Relaxed structures from a DFT study of BCl3 adsorbed on bare wurtzite ZnO(10-10)

They can include metastable forms and reference structures, such as a clean host or a free molecule. Learned potentials proposed many of the starting structures, and made any amorphous part.

A slab (BCl3O64Zn64), relaxed in r2SCAN+rVV10 with the first 64 atoms held:
132
Lattice="12.9027 0 0 0 10.3924 0 0 0 30" pbc="T T F"
O 1.611 1.972 5
O 4.837 1.972 5
O 8.062 1.972 5
O 11.288 1.972 5
O 1.611 7.168 5
O 4.837 7.168 5
O 8.062 7.168 5
O 11.288 7.168 5
Zn 1.607 0.163 5.344
Zn 4.833 0.163 5.344
Zn 8.059 0.163 5.344
Zn 11.284 0.163 5.344
Zn 1.607 5.359 5.344
Zn 4.833 5.359 5.344
Zn 8.059 5.359 5.344
Zn 11.284 5.359 5.344
Zn 3.224 2.578 5.815
Zn 6.45 2.578 5.815
Zn 9.675 2.578 5.815
Zn 12.901 2.578 5.815
Zn 3.224 7.774 5.815
Zn 6.45 7.774 5.815
Zn 9.675 7.774 5.815
Zn 12.901 7.774 5.815
O 3.22 4.541 5.964
O 6.446 4.541 5.964
O 9.671 4.541 5.964
O 12.897 4.541 5.964
O 3.22 9.737 5.964
O 6.446 9.737 5.964
O 9.671 9.737 5.964
O 12.897 9.737 5.964
O 0.003 1.941 7.765
O 3.228 1.941 7.765
O 6.454 1.941 7.765
O 9.68 1.941 7.765
O 0.003 7.137 7.765
O 3.228 7.137 7.765
O 6.454 7.137 7.765
O 9.68 7.137 7.765
Zn -0.001 5.179 7.878
Zn 3.225 5.179 7.878
Zn 6.45 5.179 7.878
Zn 9.676 5.179 7.878
Zn -0.001 10.376 7.878
Zn 3.225 10.376 7.878
Zn 6.45 10.376 7.878
Zn 9.676 10.376 7.878
Zn 1.616 2.556 8.675
Zn 4.841 2.556 8.675
Zn 8.067 2.556 8.675
Zn 11.293 2.556 8.675
Zn 1.616 7.752 8.675
Zn 4.841 7.752 8.675
Zn 8.067 7.752 8.675
Zn 11.293 7.752 8.675
O 1.612 4.53 8.758
O 4.838 4.53 8.758
O 8.064 4.53 8.758
O 11.289 4.53 8.758
O 1.612 9.726 8.758
O 4.838 9.726 8.758
O 8.064 9.726 8.758
O 11.289 9.726 8.758
O 1.613 1.943 10.561
O 4.838 1.934 10.563
O 8.092 1.947 10.581
O 11.284 1.938 10.557
Zn 1.603 5.155 10.634
Zn 4.817 5.16 10.633
Zn 8.064 5.158 10.634
Zn 11.284 5.174 10.615
O 1.607 7.127 10.556
O 4.843 7.135 10.563
O 8.1 7.134 10.579
O 11.279 7.137 10.553
Zn 1.625 10.361 10.635
Zn 4.84 10.35 10.642
Zn 8.07 10.359 10.641
Zn 11.286 10.358 10.633
Zn 6.458 2.583 11.439
Zn 3.22 7.776 11.441
Zn 6.468 7.774 11.437
Zn 12.887 7.808 11.427
Zn 3.224 2.576 11.457
Zn 9.707 2.562 11.506
Zn 12.893 2.554 11.457
O 3.21 4.536 11.547
O 6.438 4.541 11.513
O 9.694 4.532 11.546
O 12.875 4.523 11.541
Zn 9.709 7.799 11.502
O 3.228 9.734 11.55
O 6.457 9.732 11.539
O 0.004 9.759 11.529
O 9.681 9.756 11.561
O 0.001 1.933 13.347
O 6.451 1.924 13.347
O 12.89 7.142 13.284
O 3.217 1.935 13.371
O 9.752 1.95 13.441
Zn 0.052 5.207 13.391
Zn 9.561 5.224 13.394
O 3.226 7.128 13.351
O 6.466 7.143 13.356
O 9.733 7.16 13.417
Zn 3.205 5.165 13.495
Zn 6.388 5.176 13.452
Zn 0 10.335 13.479
Zn 9.715 10.332 13.515
Zn 3.221 10.358 13.504
Zn 6.452 10.351 13.488
Zn 1.604 2.732 14.026
Zn 4.844 2.74 13.979
Zn 8.078 2.695 13.985
Zn 1.595 7.924 13.972
Zn 4.838 7.947 13.97
Zn 8.084 7.95 13.997
O 8.009 4.523 14.178
Zn 11.355 2.538 14.291
O 1.579 4.56 14.289
O 4.811 4.553 14.311
Zn 11.358 7.851 14.301
O 1.611 9.738 14.307
O 11.315 9.722 14.328
O 4.841 9.757 14.31
O 8.073 9.77 14.304
O 11.229 4.612 14.361
B 11.252 4.797 15.756
Cl 12.145 6.443 16.215
Cl 12.267 3.206 16.41
Cl 9.682 4.777 16.662

A slab (BCl3O64Zn64), relaxed in r2SCAN+rVV10 with the first 64 atoms held:
132
Lattice="12.9027 0 0 0 10.3924 0 0 0 30" pbc="T T F"
O 1.611 1.972 5
O 4.837 1.972 5
O 8.062 1.972 5
O 11.288 1.972 5
O 1.611 7.168 5
O 4.837 7.168 5
O 8.062 7.168 5
O 11.288 7.168 5
Zn 1.607 0.163 5.344
Zn 4.833 0.163 5.344
Zn 8.059 0.163 5.344
Zn 11.284 0.163 5.344
Zn 1.607 5.359 5.344
Zn 4.833 5.359 5.344
Zn 8.059 5.359 5.344
Zn 11.284 5.359 5.344
Zn 3.224 2.578 5.815
Zn 6.45 2.578 5.815
Zn 9.675 2.578 5.815
Zn 12.901 2.578 5.815
Zn 3.224 7.774 5.815
Zn 6.45 7.774 5.815
Zn 9.675 7.774 5.815
Zn 12.901 7.774 5.815
O 3.22 4.541 5.964
O 6.446 4.541 5.964
O 9.671 4.541 5.964
O 12.897 4.541 5.964
O 3.22 9.737 5.964
O 6.446 9.737 5.964
O 9.671 9.737 5.964
O 12.897 9.737 5.964
O 0.003 1.941 7.765
O 3.228 1.941 7.765
O 6.454 1.941 7.765
O 9.68 1.941 7.765
O 0.003 7.137 7.765
O 3.228 7.137 7.765
O 6.454 7.137 7.765
O 9.68 7.137 7.765
Zn -0.001 5.179 7.878
Zn 3.225 5.179 7.878
Zn 6.45 5.179 7.878
Zn 9.676 5.179 7.878
Zn -0.001 10.376 7.878
Zn 3.225 10.376 7.878
Zn 6.45 10.376 7.878
Zn 9.676 10.376 7.878
Zn 1.616 2.556 8.675
Zn 4.841 2.556 8.675
Zn 8.067 2.556 8.675
Zn 11.293 2.556 8.675
Zn 1.616 7.752 8.675
Zn 4.841 7.752 8.675
Zn 8.067 7.752 8.675
Zn 11.293 7.752 8.675
O 1.612 4.53 8.758
O 4.838 4.53 8.758
O 8.064 4.53 8.758
O 11.289 4.53 8.758
O 1.612 9.726 8.758
O 4.838 9.726 8.758
O 8.064 9.726 8.758
O 11.289 9.726 8.758
O 1.6 1.935 10.54
O 4.856 1.933 10.541
O 8.046 1.951 10.591
O 11.315 1.962 10.595
Zn 1.607 5.181 10.602
Zn 4.855 5.151 10.635
Zn 11.278 5.154 10.625
O 1.597 7.141 10.555
O 4.84 7.122 10.559
O 8.068 7.12 10.56
O 11.308 7.13 10.571
Zn 1.626 10.361 10.633
Zn 4.85 10.357 10.638
Zn 8.057 10.366 10.642
Zn 11.28 10.377 10.631
Zn 8.055 5.14 10.651
Zn 3.23 2.587 11.406
Zn 3.217 7.769 11.44
Zn 6.453 7.773 11.446
Zn 9.679 7.778 11.437
Zn 0.048 2.538 11.529
Zn 6.411 2.559 11.535
Zn 9.674 2.583 11.461
O 0.018 4.517 11.53
O 3.198 4.558 11.523
Zn 0.012 7.824 11.452
O 3.233 9.715 11.512
O 9.678 9.74 11.543
O 12.898 9.775 11.544
O 6.446 4.524 11.56
O 9.685 4.545 11.559
O 6.456 9.733 11.559
O 3.224 1.949 13.211
Zn 12.778 5.215 13.322
O 3.188 7.094 13.33
O 6.452 7.09 13.347
O 9.691 1.957 13.389
Zn 3.315 5.149 13.388
O 0.032 7.146 13.358
O 9.687 7.135 13.355
Zn 3.261 10.384 13.436
O 0.088 1.997 13.482
O 6.371 1.954 13.458
Zn 6.426 5.11 13.523
Zn 9.656 5.166 13.509
Zn 0.005 10.382 13.483
Zn 6.434 10.375 13.518
Zn 9.672 10.374 13.491
Zn 4.824 7.895 13.946
Zn 8.03 2.717 14.002
Zn 11.312 2.741 14.031
Zn 8.049 7.942 13.956
Zn 11.299 7.964 13.96
Zn 1.641 7.946 14.142
Zn 4.718 2.627 14.331
O 4.806 4.522 14.315
O 8.063 4.539 14.323
O 11.306 4.579 14.307
O 4.826 9.701 14.281
O 1.633 9.796 14.265
O 8.064 9.754 14.297
O 11.298 9.775 14.298
Zn 1.749 2.33 14.41
O 1.576 4.539 14.466
B 1.281 4.932 15.701
Cl 3.239 2.117 16.153
Cl 1.705 6.599 16.284
Cl 0.404 3.95 16.859
